Relaxed structures from a DFT study of these cases:
- atomic C on the Al/Co-terminated CoAl(110) surface; 1.5 C atoms/nm²
- subsurface interstitial C under the Al/Co-terminated CoAl(110) surface; 1.5 C atoms/nm²
- inward diffusion of C at the Al/Co-terminated CoAl(110) surface; 1.5 C atoms/nm²
- outward diffusion of C at the Al/Co-terminated CoAl(110) surface; 1.5 C atoms/nm²
- the transition state for diffusion of C into the Al/Co-terminated CoAl(110) surface; 1.5 C atoms/nm²

They can include metastable forms, forms that only their symmetry keeps from distorting, and reference structures, such as a clean host or a free molecule. Many lattices were held, and may come from another functional. Learned potentials proposed many of the starting structures, and made any amorphous part.

A slab (36 Al, 1 C and 36 Co atoms), relaxed in rev-vdW-DF2 with the first 24 atoms held:
73
Lattice="8.509 0 0 -2.8363 8.0223 0 0 0 23.5" pbc="T T F"
Al 0 0 5.5
Co 6.145 0.669 5.5
Al 3.782 1.337 5.5
Co 1.418 2.006 5.5
Al -0.945 2.674 5.5
Co 5.2 3.343 5.5
Al 2.836 4.011 5.5
Co 0.473 4.68 5.5
Al -1.891 5.348 5.5
Co 4.255 6.017 5.5
Al 1.891 6.685 5.5
Co -0.473 7.354 5.5
Co 4.255 0 7.506
Al 1.891 0.669 7.506
Co -0.473 1.337 7.506
Al 5.673 2.006 7.506
Co 3.309 2.674 7.506
Al 0.945 3.343 7.506
Co -1.418 4.011 7.506
Al 4.727 4.68 7.506
Co 2.364 5.348 7.506
Al 0 6.017 7.506
Co -2.364 6.685 7.506
Al 3.782 7.354 7.506
Al 0.001 0 9.506
Co 6.145 0.672 9.517
Al 3.782 1.337 9.508
Co 1.418 2.002 9.517
Al -0.946 2.674 9.506
Co 5.202 3.339 9.516
Al 2.839 4.004 9.5
Co 0.473 4.679 9.51
Al -1.891 5.348 9.503
Co 4.254 6.017 9.51
Al 1.888 6.692 9.5
Co -0.474 7.357 9.516
Co 4.252 0.008 11.518
Al 1.898 0.671 11.545
Co -0.473 1.337 11.515
Al 5.666 2.004 11.545
Co 3.311 2.666 11.518
Al 0.944 3.34 11.519
Co 7.086 4.009 11.509
Al 4.729 4.678 11.518
Co 2.364 5.348 11.476
Al -0.002 6.018 11.518
Co -2.358 6.688 11.509
Al 3.783 7.357 11.518
Al 0.01 0.005 13.523
Co 6.135 0.646 13.529
Co 1.429 2.028 13.529
Al 7.554 2.67 13.523
Co 5.176 3.351 13.53
Al 2.825 4.042 13.468
Co 0.46 4.674 13.493
Al -1.891 5.349 13.521
Co 4.266 6.023 13.493
Al 1.901 6.655 13.468
Co -0.448 7.346 13.53
Al 3.782 1.337 13.611
Co -0.473 1.337 15.437
Co 7.064 4.001 15.432
Co 2.364 5.348 15.401
Co -2.337 6.696 15.432
Co 3.22 2.921 15.511
Co 1.507 7.775 15.511
Al 1.843 0.659 15.647
Al 5.721 2.015 15.647
Al 0.869 3.364 15.677
Al 4.765 4.747 15.68
Al -0.038 5.949 15.68
Al 3.858 7.332 15.677
C 3.782 1.337 15.951

A slab (36 Al, 1 C and 36 Co atoms), relaxed in rev-vdW-DF2 with the first 24 atoms held:
73
Lattice="8.509 0 0 -2.8363 8.0223 0 0 0 23.5" pbc="T T F"
Al 0 0 5.5
Co 6.145 0.669 5.5
Al 3.782 1.337 5.5
Co 1.418 2.006 5.5
Al -0.945 2.674 5.5
Co 5.2 3.343 5.5
Al 2.836 4.011 5.5
Co 0.473 4.68 5.5
Al -1.891 5.348 5.5
Co 4.255 6.017 5.5
Al 1.891 6.685 5.5
Co -0.473 7.354 5.5
Co 4.255 0 7.506
Al 1.891 0.669 7.506
Co -0.473 1.337 7.506
Al 5.673 2.006 7.506
Co 3.309 2.674 7.506
Al 0.945 3.343 7.506
Co -1.418 4.011 7.506
Al 4.727 4.68 7.506
Co 2.364 5.348 7.506
Al 0 6.017 7.506
Co -2.364 6.685 7.506
Al 3.782 7.354 7.506
Al 8.508 -0.001 9.5
Co 6.144 0.671 9.515
Al 3.785 1.339 9.511
Co 1.421 2.007 9.504
Al 7.56 2.675 9.504
Co 5.198 3.343 9.522
Al 2.84 4.012 9.511
Co 0.473 4.687 9.506
Al 6.618 5.346 9.504
Co 4.257 6.012 9.517
Al 1.896 6.687 9.511
Co -0.468 7.348 9.505
Co 4.265 0.007 11.523
Al 1.905 0.647 11.486
Co -0.467 1.343 11.496
Al 5.673 2.013 11.541
Co 3.302 2.671 11.537
Al 0.941 3.37 11.485
Co -1.419 4.019 11.514
Al 4.73 4.671 11.544
Co 2.373 5.348 11.524
Al 0.013 6.023 11.53
Co -2.356 6.676 11.499
Al 3.79 7.356 11.519
Co 1.362 1.995 13.391
Co 6.17 0.667 13.51
Al 7.557 2.684 13.533
Co 0.486 4.68 13.513
Al -1.872 5.362 13.527
Co 4.267 6.022 13.514
Al 1.905 6.689 13.538
Co -0.45 7.37 13.507
Al 5.678 8.005 13.499
Al 3.811 1.34 13.584
Co 5.217 3.347 13.565
Al 2.86 4.022 13.583
C 2.244 2.317 14.881
Co -0.275 1.345 15.424
Co -2.287 6.744 15.433
Co -1.403 4.043 15.456
Co 2.42 5.416 15.495
Co 1.536 8.008 15.494
Al 5.914 1.939 15.681
Co 3.66 2.75 15.745
Al 4.827 4.834 15.681
Al 0.046 6.037 15.655
Al 3.895 7.401 15.682
Al 2.007 0.52 15.916
Al 0.858 3.509 15.875

A slab (36 Al, 1 C and 36 Co atoms), relaxed in rev-vdW-DF2 with the first 24 atoms held:
73
Lattice="8.509 0 0 -2.8363 8.0223 0 0 0 23.5" pbc="T T F"
Al 0 0 5.5
Co 6.145 0.669 5.5
Al 3.782 1.337 5.5
Co 1.418 2.006 5.5
Al -0.945 2.674 5.5
Co 5.2 3.343 5.5
Al 2.836 4.011 5.5
Co 0.473 4.68 5.5
Al -1.891 5.348 5.5
Co 4.255 6.017 5.5
Al 1.891 6.685 5.5
Co -0.473 7.354 5.5
Co 4.255 0 7.506
Al 1.891 0.669 7.506
Co -0.473 1.337 7.506
Al 5.673 2.006 7.506
Co 3.309 2.674 7.506
Al 0.945 3.343 7.506
Co -1.418 4.011 7.506
Al 4.727 4.68 7.506
Co 2.364 5.348 7.506
Al 0 6.017 7.506
Co -2.364 6.685 7.506
Al 3.782 7.354 7.506
Co 6.142 0.66 9.521
Al 3.779 1.343 9.52
Co 1.423 1.996 9.519
Al -0.93 2.647 9.468
Co 5.212 3.347 9.521
Al 2.838 4.004 9.518
Co 0.485 4.682 9.507
Al -1.896 5.379 9.468
Co 4.246 6.022 9.522
Al 1.887 6.685 9.514
Co -0.475 7.367 9.518
Al 5.666 8.02 9.519
Co -1.301 4.051 11.361
Al 1.862 0.657 11.549
Co 8.019 1.338 11.528
Al 5.638 1.93 11.522
Al 0.971 3.322 11.534
Al 4.646 4.714 11.524
Co 2.338 5.347 11.54
Al 0.003 6.049 11.528
Co 6.129 6.673 11.528
Co 1.395 8.018 11.542
Co 3.291 2.657 11.573
Al 3.762 7.349 11.571
C 6.088 3.656 12.607
Co 1.359 1.977 13.545
Co 0.396 4.669 13.515
Co -0.536 7.325 13.539
Co 6.073 0.645 13.587
Al 3.681 1.261 13.605
Al 7.563 2.61 13.644
Al 2.702 4.006 13.598
Al 6.566 5.399 13.643
Co 4.177 5.992 13.583
Al 1.826 6.663 13.579
Al 5.607 7.998 13.577
Co 4.956 3.26 13.819
Co 7.963 1.288 15.533
Co 3.205 2.65 15.547
Co 6.992 3.984 15.54
Co 2.277 5.335 15.512
Co 6.049 6.674 15.532
Co 1.344 7.971 15.516
Al 1.817 0.628 15.7
Al 0.842 3.334 15.709
Al -0.088 5.979 15.719
Al 3.697 7.324 15.747
Al 5.597 1.94 15.843
Al 4.626 4.69 15.848

A slab (36 Al, 1 C and 36 Co atoms), relaxed in rev-vdW-DF2 with the first 24 atoms held:
73
Lattice="8.509 0 0 -2.8363 8.0223 0 0 0 23.5" pbc="T T F"
Al 0 0 5.5
Co 6.145 0.669 5.5
Al 3.782 1.337 5.5
Co 1.418 2.006 5.5
Al -0.945 2.674 5.5
Co 5.2 3.343 5.5
Al 2.836 4.011 5.5
Co 0.473 4.68 5.5
Al -1.891 5.348 5.5
Co 4.255 6.017 5.5
Al 1.891 6.685 5.5
Co -0.473 7.354 5.5
Co 4.255 0 7.506
Al 1.891 0.669 7.506
Co -0.473 1.337 7.506
Al 5.673 2.006 7.506
Co 3.309 2.674 7.506
Al 0.945 3.343 7.506
Co -1.418 4.011 7.506
Al 4.727 4.68 7.506
Co 2.364 5.348 7.506
Al 0 6.017 7.506
Co -2.364 6.685 7.506
Al 3.782 7.354 7.506
Al 0.027 0.009 9.528
Co 6.167 0.643 9.476
Al 3.752 1.329 9.471
Co 1.414 2.018 9.544
Al -0.935 2.679 9.495
Co 5.2 3.376 9.478
Al 2.846 4.026 9.514
Co 0.482 4.677 9.545
Al -1.866 5.356 9.528
Co 4.283 6.027 9.521
Al 1.907 6.677 9.509
Co -0.461 7.35 9.531
Al 5.513 1.945 11.285
Co 3.332 2.713 11.522
Al 4.79 4.715 11.54
Co 2.439 5.38 11.541
Al 3.856 7.371 11.537
Co 1.456 8.001 11.51
Al 1.949 0.694 11.561
Co -0.444 1.407 11.592
Al 1.028 3.388 11.603
Co -1.359 3.976 11.592
Al 0.062 6.021 11.567
Co -2.286 6.711 11.56
C 6.787 2.4 12.618
Co 6.342 0.808 13.52
Al 3.936 1.376 13.539
Co 5.431 3.355 13.518
Co 4.425 6.078 13.55
Co -0.305 7.407 13.546
Al 0.183 0.06 13.643
Co 1.644 2.049 13.583
Al 3.011 4.072 13.583
Co 0.679 4.8 13.596
Al -1.714 5.414 13.647
Al 2.072 6.768 13.567
Al -0.507 2.837 14.011
Co 4.526 0.122 15.465
Co 3.595 2.741 15.474
Co 2.602 5.442 15.493
Co -2.128 6.77 15.558
Al 2.173 0.738 15.737
Co -0.169 1.332 15.681
Co -1.186 4.209 15.69
Al 4.936 4.766 15.736
Al 0.267 6.155 15.743
Al 4.004 7.422 15.741
Al 5.949 2.103 15.831
Al 1.26 3.438 15.863

A slab (36 Al, 1 C and 36 Co atoms), relaxed in rev-vdW-DF2 with the first 24 atoms held:
73
Lattice="8.509 0 0 -2.8363 8.0223 0 0 0 23.5" pbc="T T F"
Al 0 0 5.5
Co 6.145 0.669 5.5
Al 3.782 1.337 5.5
Co 1.418 2.006 5.5
Al -0.945 2.674 5.5
Co 5.2 3.343 5.5
Al 2.836 4.011 5.5
Co 0.473 4.68 5.5
Al -1.891 5.348 5.5
Co 4.255 6.017 5.5
Al 1.891 6.685 5.5
Co -0.473 7.354 5.5
Co 4.255 0 7.506
Al 1.891 0.669 7.506
Co -0.473 1.337 7.506
Al 5.673 2.006 7.506
Co 3.309 2.674 7.506
Al 0.945 3.343 7.506
Co -1.418 4.011 7.506
Al 4.727 4.68 7.506
Co 2.364 5.348 7.506
Al 0 6.017 7.506
Co -2.364 6.685 7.506
Al 3.782 7.354 7.506
Co 6.131 0.688 9.531
Al 3.766 1.378 9.478
Co 1.397 1.996 9.51
Al -0.945 2.674 9.51
Co 5.221 3.352 9.51
Al 2.852 3.97 9.478
Co 0.487 4.66 9.531
Al -1.875 5.353 9.511
Co 4.263 5.992 9.53
Al 1.891 6.685 9.457
Co -0.481 7.378 9.53
Al 5.657 8.018 9.511
Co 4.156 0.26 11.543
Co 8.011 1.339 11.536
Co 3.309 2.674 11.541
Co -1.393 4.009 11.536
Co 2.462 5.088 11.543
Co -2.364 6.685 11.535
Al 1.826 0.698 11.555
Al 5.691 2.066 11.557
Al 0.927 3.281 11.557
Al 4.792 4.649 11.556
Al -0.067 5.996 11.554
C 1.891 6.685 11.578
Al 3.849 7.373 11.554
Co 6.129 0.691 13.544
Co 0.489 4.656 13.544
Co 4.264 5.986 13.545
Co -0.482 7.384 13.545
Al 3.765 1.386 13.629
Co 1.394 1.993 13.573
Al -0.945 2.673 13.581
Co 5.224 3.355 13.573
Al 2.853 3.962 13.629
Al -1.87 5.355 13.575
Al 5.651 8.015 13.575
Al 1.891 6.685 13.683
Co 4.246 0.028 15.523
Co 8.03 1.327 15.492
Co 3.309 2.674 15.55
Co -1.411 4.02 15.492
Co 2.372 5.319 15.523
Co -2.364 6.685 15.485
Al 1.879 0.668 15.721
Al 5.681 2.018 15.717
Al 0.937 3.329 15.717
Al 4.739 4.68 15.721
Al 0.004 6.023 15.697
Al 3.778 7.346 15.697

A slab (36 Al, 1 C and 36 Co atoms), relaxed in rev-vdW-DF2 with the first 24 atoms held:
73
Lattice="8.509 0 0 -2.8363 8.0223 0 0 0 23.5" pbc="T T F"
Al 0 0 5.5
Co 6.145 0.669 5.5
Al 3.782 1.337 5.5
Co 1.418 2.006 5.5
Al -0.945 2.674 5.5
Co 5.2 3.343 5.5
Al 2.836 4.011 5.5
Co 0.473 4.68 5.5
Al -1.891 5.348 5.5
Co 4.255 6.017 5.5
Al 1.891 6.685 5.5
Co -0.473 7.354 5.5
Co 4.255 0 7.506
Al 1.891 0.669 7.506
Co -0.473 1.337 7.506
Al 5.673 2.006 7.506
Co 3.309 2.674 7.506
Al 0.945 3.343 7.506
Co -1.418 4.011 7.506
Al 4.727 4.68 7.506
Co 2.364 5.348 7.506
Al 0 6.017 7.506
Co -2.364 6.685 7.506
Al 3.782 7.354 7.506
Co 6.167 0.676 9.527
Al 3.8 1.313 9.504
Al 7.545 2.698 9.504
Co 5.178 3.336 9.527
Al 2.828 4.036 9.503
Co 0.458 4.714 9.48
Al 6.601 5.34 9.5
Co 4.255 6.017 9.52
Al 1.908 6.694 9.5
Co -0.458 7.319 9.48
Al -2.828 7.998 9.503
Co 1.418 2.005 9.599
Co -0.402 1.369 11.523
C 1.418 2.006 11.521
Al 5.673 2.006 11.538
Co 3.238 2.642 11.523
Co 7.016 4.033 11.526
Al 4.682 4.661 11.539
Co 2.392 5.415 11.528
Co 6.117 6.619 11.528
Al 3.827 7.373 11.539
Co 1.493 8.001 11.526
Al 2.032 0.282 11.562
Al 0.805 3.73 11.562
Al 0 6.017 11.554
Co 1.418 2.006 13.419
Co 6.169 0.677 13.515
Co 5.176 3.334 13.516
Co 4.255 6.017 13.529
Al 3.802 1.309 13.565
Al 7.543 2.703 13.565
Al 2.826 4.04 13.569
Co 0.455 4.731 13.617
Al 6.592 5.335 13.578
Al 1.917 6.699 13.578
Co -0.455 7.303 13.617
Al -2.826 7.994 13.568
Co -0.462 1.346 15.449
Co 3.299 2.666 15.45
Co -1.418 4.013 15.49
Co 2.361 5.354 15.492
Co -2.361 6.68 15.492
Co 1.418 8.021 15.49
Al 1.887 0.673 15.701
Al 5.673 2.006 15.681
Al 0.95 3.34 15.702
Al 4.722 4.672 15.687
Al 3.787 7.362 15.686
Al 0 6.017 15.779

A slab (36 Al, 1 C and 36 Co atoms), relaxed in rev-vdW-DF2 with the first 24 atoms held:
73
Lattice="8.509 0 0 -2.8363 8.0223 0 0 0 23.5" pbc="T T F"
Al 0 0 5.5
Co 6.145 0.669 5.5
Al 3.782 1.337 5.5
Co 1.418 2.006 5.5
Al -0.945 2.674 5.5
Co 5.2 3.343 5.5
Al 2.836 4.011 5.5
Co 0.473 4.68 5.5
Al -1.891 5.348 5.5
Co 4.255 6.017 5.5
Al 1.891 6.685 5.5
Co -0.473 7.354 5.5
Co 4.255 0 7.506
Al 1.891 0.669 7.506
Co -0.473 1.337 7.506
Al 5.673 2.006 7.506
Co 3.309 2.674 7.506
Al 0.945 3.343 7.506
Co -1.418 4.011 7.506
Al 4.727 4.68 7.506
Co 2.364 5.348 7.506
Al 0 6.017 7.506
Co -2.364 6.685 7.506
Al 3.782 7.354 7.506
Al 0.001 0.001 9.512
Co 6.147 0.672 9.515
Al 3.783 1.346 9.495
Co 1.418 2.004 9.516
Al -0.943 2.673 9.513
Co 5.208 3.345 9.518
Al 2.844 4.005 9.494
Co 0.474 4.675 9.511
Al -1.891 5.35 9.511
Co 4.258 6.015 9.516
Al 1.891 6.685 9.495
Co -0.476 7.359 9.512
Co 4.256 0.021 11.479
Al 1.898 0.68 11.53
Co -0.469 1.333 11.54
Al 5.689 2.007 11.536
Co 3.329 2.681 11.509
Al 0.958 3.337 11.526
Co -1.408 4.009 11.528
Al 4.744 4.688 11.537
Co 2.379 5.331 11.477
Al -0.023 6.01 11.496
Co -2.366 6.696 11.544
Al 3.791 7.358 11.51
Al 1.756 6.631 13.338
Al 3.816 1.36 13.529
Co 1.463 2.027 13.524
Co 5.243 3.357 13.523
Al 2.878 4.017 13.529
Co 0.494 4.661 13.515
Co -0.455 7.38 13.521
Al 0.06 0.033 13.605
Co 6.19 0.601 13.579
Al -0.916 2.666 13.555
Al -1.864 5.364 13.554
Co 4.25 6.101 13.577
C 3.071 7.104 14.749
Co 2.505 5.475 15.412
Co 1.599 8.005 15.409
Co -0.331 1.443 15.513
Co 3.422 2.714 15.464
Co -1.303 4.046 15.461
Co -2.194 6.697 15.501
Al 2.008 0.707 15.671
Al 5.792 2.059 15.717
Al 1.07 3.409 15.683
Al 4.859 4.71 15.715
Al 0.108 6.036 15.701
Al 4.259 7.522 16.362

A slab (36 Al, 1 C and 36 Co atoms), relaxed in rev-vdW-DF2 with the first 24 atoms held:
73
Lattice="8.509 0 0 -2.8363 8.0223 0 0 0 23.5" pbc="T T F"
Al 0 0 5.5
Co 6.145 0.669 5.5
Al 3.782 1.337 5.5
Co 1.418 2.006 5.5
Al -0.945 2.674 5.5
Co 5.2 3.343 5.5
Al 2.836 4.011 5.5
Co 0.473 4.68 5.5
Al -1.891 5.348 5.5
Co 4.255 6.017 5.5
Al 1.891 6.685 5.5
Co -0.473 7.354 5.5
Co 4.255 0 7.506
Al 1.891 0.669 7.506
Co -0.473 1.337 7.506
Al 5.673 2.006 7.506
Co 3.309 2.674 7.506
Al 0.945 3.343 7.506
Co -1.418 4.011 7.506
Al 4.727 4.68 7.506
Co 2.364 5.348 7.506
Al 0 6.017 7.506
Co -2.364 6.685 7.506
Al 3.782 7.354 7.506
Al 0.03 0.008 9.47
Co 6.125 0.694 9.476
Al 3.755 1.328 9.528
Co 1.408 2.01 9.53
Al 7.547 2.682 9.509
Co 5.171 3.332 9.521
Al 2.812 4.005 9.528
Co 0.463 4.682 9.546
Al 6.608 5.334 9.513
Co 4.255 5.985 9.478
Al 1.881 6.68 9.496
Co -0.468 7.341 9.544
Al 3.941 7.414 11.286
Co 7.998 1.358 11.509
Al 5.598 1.987 11.538
Co 7.014 3.979 11.542
Al 4.662 4.645 11.54
Co 6.121 6.647 11.52
Al 1.832 0.643 11.559
Co 3.231 2.648 11.56
Al 0.882 3.337 11.567
Co 2.299 5.381 11.596
Al -0.085 5.97 11.603
Co 1.385 7.951 11.595
C 2.67 6.96 12.619
Co 5.943 0.528 13.526
Co 1.248 1.95 13.546
Co 5.028 3.282 13.548
Co 4.019 6.002 13.521
Al 5.514 7.982 13.539
Al 3.597 1.277 13.643
Al 7.38 2.589 13.567
Al 2.657 3.942 13.647
Co 0.265 4.558 13.595
Al 6.442 5.289 13.582
Co -0.701 7.311 13.581
Al 1.45 6.521 14.007
Co 7.765 1.215 15.466
Co 6.853 3.918 15.492
Co 5.86 6.619 15.474
Co 3.074 2.589 15.558
Co 3.952 0.004 15.679
Al 1.61 0.599 15.736
Al 5.451 1.938 15.74
Al 0.679 3.206 15.743
Al 4.518 4.593 15.737
Co 2.132 5.151 15.688
Al 3.505 7.256 15.824
Al -0.314 5.922 15.862
